Relaxed point defects in ZnLi4Ge2Te3S4 (C2)

Each is one defect in a periodic cell, named by the atoms that it adds and removes. Nearby atoms may have rearranged, and its site needn't be the most stable one. Unless it was free, the lattice is the bulk crystal's, which may come from another functional.

Ge in place of one Li atom (Ge9Li15S16Te12Zn4, charge +1), relaxed in r2SCAN+rVV10:
56
Lattice="0.6686 5.8523 -8.6767 0.6686 -5.8523 -8.6767 -12.8712 0 -0.0168" pbc="T T T"
Li -2.679 0.215 -15.624
Ge -6.315 -0.048 -14.868
S -8.076 -1.145 -14.174
S -1.663 1.778 -14.129
Li -9.879 0.336 -13.735
Te 0.99 -1.446 -12.958
Te -5.451 1.54 -12.992
Li -7.478 -2.543 -12.335
Li -1.063 0.369 -12.307
Li -7.473 3.349 -12.295
S -2.85 -1.138 -11.873
S -9.227 1.716 -11.917
Ge -10.989 2.789 -11.158
Ge -11.046 -3.076 -11.1
Ge -4.592 -0.058 -11.088
S 0.065 -4.338 -10.567
Li -1.804 -2.767 -10.464
S -6.34 -1.352 -10.54
S 0.159 1.499 -10.535
Li -1.743 3.049 -10.468
S -6.337 4.589 -10.534
Li -8.148 0.212 -10.381
Te -10.22 4.455 -9.356
Te -3.756 -4.254 -9.264
Te -3.743 1.609 -9.318
Te -10.17 -1.405 -9.23
Zn -5.719 -2.592 -8.673
Zn -5.753 3.233 -8.716
Zn 0.647 0.236 -8.618
Te -7.789 -4.212 -8.059
Te -1.346 -1.404 -8.107
Te -7.764 1.64 -8.09
Te -1.477 4.381 -8.062
Li -3.24 0.227 -7.003
Li -9.769 3.133 -6.996
S -11.851 -4.57 -6.909
Ge -9.817 -2.76 -6.782
S -5.124 -1.281 -6.842
S -11.63 1.576 -6.825
S -5.249 4.569 -6.844
Ge -0.57 -3.093 -6.307
Ge -6.786 0.093 -6.283
Ge -0.523 2.826 -6.229
S -8.539 -0.999 -5.488
S -2.265 1.752 -5.445
Li -10.466 0.408 -5.062
Li -3.989 3.384 -5.103
Li -4.069 -2.489 -5.029
Te -12.472 -1.528 -4.44
Te -6.005 1.617 -4.323
Li -1.657 0.293 -3.7
S -3.493 -1.143 -3.161
S -9.931 1.759 -3.187
Ge -5.231 -0.02 -2.425
Li -8.936 0.191 -1.715
Zn -0.15 0.054 -0.138

Ge in place of one Li atom (Ge9Li15S16Te12Zn4, charge +2, atomic moments summing to 0.7 μB), loosely relaxed in r2SCAN+rVV10:
56
Lattice="0.6686 5.8523 -8.6767 0.6686 -5.8523 -8.6767 -12.8712 0 -0.0168" pbc="T T T"
Li -2.676 0.22 -15.611
Ge -6.29 -0.063 -14.84
S -8.077 -1.112 -14.167
S -1.56 1.76 -14.149
Li -9.877 0.348 -13.692
Te 0.973 -1.437 -12.974
Te -5.421 1.559 -13.002
Li -7.485 -2.506 -12.332
Li -1.058 0.391 -12.275
Li -7.508 3.269 -12.28
S -2.846 -1.129 -11.89
S -9.282 1.707 -11.873
Ge -11.046 -3.08 -11.168
Ge -4.564 -0.036 -11.088
Ge -11.02 2.811 -11.105
S -6.317 -1.333 -10.56
S 0.102 -4.324 -10.524
Li -1.791 -2.756 -10.474
S 0.108 1.55 -10.498
S -6.364 4.521 -10.522
Li -8.086 0.262 -10.388
Li -1.766 3.124 -10.38
Te -3.745 -4.302 -9.309
Te -10.187 -1.338 -9.325
Te -3.752 1.604 -9.28
Te -10.161 4.442 -9.306
Zn 0.657 -5.736 -8.753
Zn -5.648 -2.59 -8.741
Zn -5.784 3.182 -8.688
Zn 0.585 0.29 -8.603
Te -7.713 -4.266 -8.145
Te -1.362 -1.382 -8.099
Te -7.822 1.605 -8.049
Te -1.378 4.492 -8.01
Ge -9.692 -2.778 -7.115
Li -3.286 0.214 -6.962
S -11.669 -4.37 -6.878
Li -9.802 3.127 -6.923
S -5.152 -1.349 -6.847
S -11.664 1.579 -6.801
S -5.247 4.553 -6.845
Ge -0.528 -2.973 -6.257
Ge -6.853 -0.027 -6.317
Ge -0.552 2.84 -6.218
S -8.658 -1.184 -5.568
S -2.303 1.778 -5.445
Li -4.005 -2.538 -5.056
Li -10.492 0.375 -5.073
Li -4.089 3.339 -5.063
Te -12.491 -1.446 -4.356
Te -6.134 1.492 -4.331
Li -1.715 0.337 -3.655
S -3.509 -1.175 -3.186
S -9.913 1.77 -3.224
Ge -5.259 -0.094 -2.433
Li -8.947 0.144 -1.797

Ge in place of one Zn atom (Ge9Li16S16Te12Zn3, charge +2), loosely relaxed in r2SCAN+rVV10:
56
Lattice="0.6686 5.8523 -8.6767 0.6686 -5.8523 -8.6767 -12.8712 0 -0.0168" pbc="T T T"
Li -2.774 0.242 -15.63
Ge -6.272 -0.093 -14.928
S -8.037 -1.159 -14.151
S -1.62 1.748 -14.17
Li -9.793 0.354 -13.685
Te -5.436 1.483 -13.013
Te 0.987 -1.436 -12.929
Li -7.45 3.32 -12.355
Li -7.442 -2.554 -12.322
Li -1.079 0.394 -12.29
S -2.824 -1.151 -11.874
S -9.282 1.827 -11.852
Ge -11.098 2.836 -11.182
Ge -10.917 -2.978 -11.055
Ge -4.579 -0.084 -11.099
S 0.13 -4.332 -10.461
S -6.311 -1.374 -10.535
Li -8.149 0.196 -10.462
S 0.065 1.589 -10.508
Li -1.849 3.089 -10.462
S -6.322 4.456 -10.545
Li -1.843 -2.736 -10.401
Te -3.752 -4.312 -9.316
Te -10.14 -1.315 -9.28
Te -3.744 1.549 -9.271
Te -10.202 4.536 -9.319
Ge -12.198 -5.639 -8.698
Zn -5.763 -2.698 -8.688
Zn 0.668 0.233 -8.679
Zn -5.765 3.147 -8.687
Te -7.785 -4.304 -8.062
Te -1.404 -1.312 -8.1
Te -7.793 1.55 -8.107
Te -1.342 4.538 -8.068
Li -9.694 -2.728 -6.978
S -11.668 -4.319 -6.916
Li -3.389 0.203 -6.913
S -11.602 1.596 -6.871
Li -9.689 3.097 -6.923
S -5.224 -1.367 -6.841
S -5.214 4.462 -6.829
Ge -0.621 -2.979 -6.319
Ge -6.957 -0.082 -6.274
Ge -0.439 2.84 -6.195
S -8.715 -1.149 -5.499
S -2.255 1.83 -5.518
Li -4.095 -2.553 -5.059
Li -10.456 0.401 -5.092
Li -4.087 3.322 -5.023
Te -12.517 -1.44 -4.444
Te -6.099 1.485 -4.359
Li -1.74 0.346 -3.697
S -3.502 -1.162 -3.226
S -9.92 1.748 -3.205
Ge -5.265 -0.097 -2.448
Li -8.76 0.241 -1.749
